KRbSn2SO2 (C2/m)

This crystal was built from CsRbSn2O3 (R-3m; itself a constructed crystal) by replacing Cs by K, then replacing 33.3% of the O by S in an ordered pattern.

The geometry is from HSE06 (VASP, 520 eV cutoff) under symmetry constraints. Values from r2SCAN (VASP) and the machine-learned potential MACE-MPA-0 follow a separate relaxation.

Computing times, on virtual CPUs of a shared Intel Xeon server
Method | k-points | One run
HSE06 (VASP) | 3×3×3 | 5 min on 8 CPUs
r2SCAN (VASP) | 5×5×5 | 3.2 min on 2 CPUs
SCAN (VASP) | 5×5×5 | 5.8 min on 1 CPU
TASK (VASP) | 5×5×5 | 28 min on 1 CPU
r2SCAN0 (VASP) | 3×3×3 | 71 s on 16 CPUs
MACE-MPA-0 | n/a | under 1 s on 1 CPU
One run is the wall time to compute the 7-atom cell from scratch, at fixed geometry with those k-points, plus any analysis of its bands, orbitals and charges, which differs between methods. Semilocal runs correct the energies, forces and stresses of HSE06 (VASP) for a coarse k-mesh, and a single run's time leaves them out.

A machine-learned potential finds that this structure, once disturbed, distorts and gains at least 8 meV per atom. The formation energy's elemental references include the S8 molecule. The HSE06 k-mesh is coarse, which can put its gap about 0.05 eV off.

data_KRbSn2SO2
_symmetry_space_group_name_H-M 'C2/m'
_symmetry_Int_Tables_number 12
_cell_length_a 10.437
_cell_length_b 6.291
_cell_length_c 6.555
_cell_angle_alpha 90
_cell_angle_beta 118.76
_cell_angle_gamma 90
loop_
_atom_site_label
_atom_site_fract_x
_atom_site_fract_y
_atom_site_fract_z
S1 0 0 0.5
O1 0.25 0.25 0
Rb1 0 0.5 0.5
Sn1 0.7292 0 0.1807
K1 0 0 0

At 0 K, MACE-MPA-0 finds it unstable, with imaginary vibration at the zone centre (down to 41i cm⁻¹).

Property | Method and value
Band gap (eV) | HSE06 gives 1.21, r2SCAN gives 0.83
Formation energy (eV/atom) | HSE06 gives −1.201, r2SCAN gives −1.332, MACE-MPA-0 gives −1.259
Volume per atom (Å³) | HSE06 gives 26.95, r2SCAN gives 26.48, MACE-MPA-0 gives 27.33
Bulk modulus (GPa) | MACE-MPA-0 gives 21

In HSE06 the gap is direct; the valence edge is mainly Sn p, O p and Sn s; the conduction edge is mainly Sn p. r2SCAN0 typically makes a semiconductor's gap 0.7 eV too wide. The hybrid r2SCAN0 in the program VASP disagrees on the band gap, giving 1.98 eV. TASK in the program VASP disagrees on the band gap, giving 1.61 eV.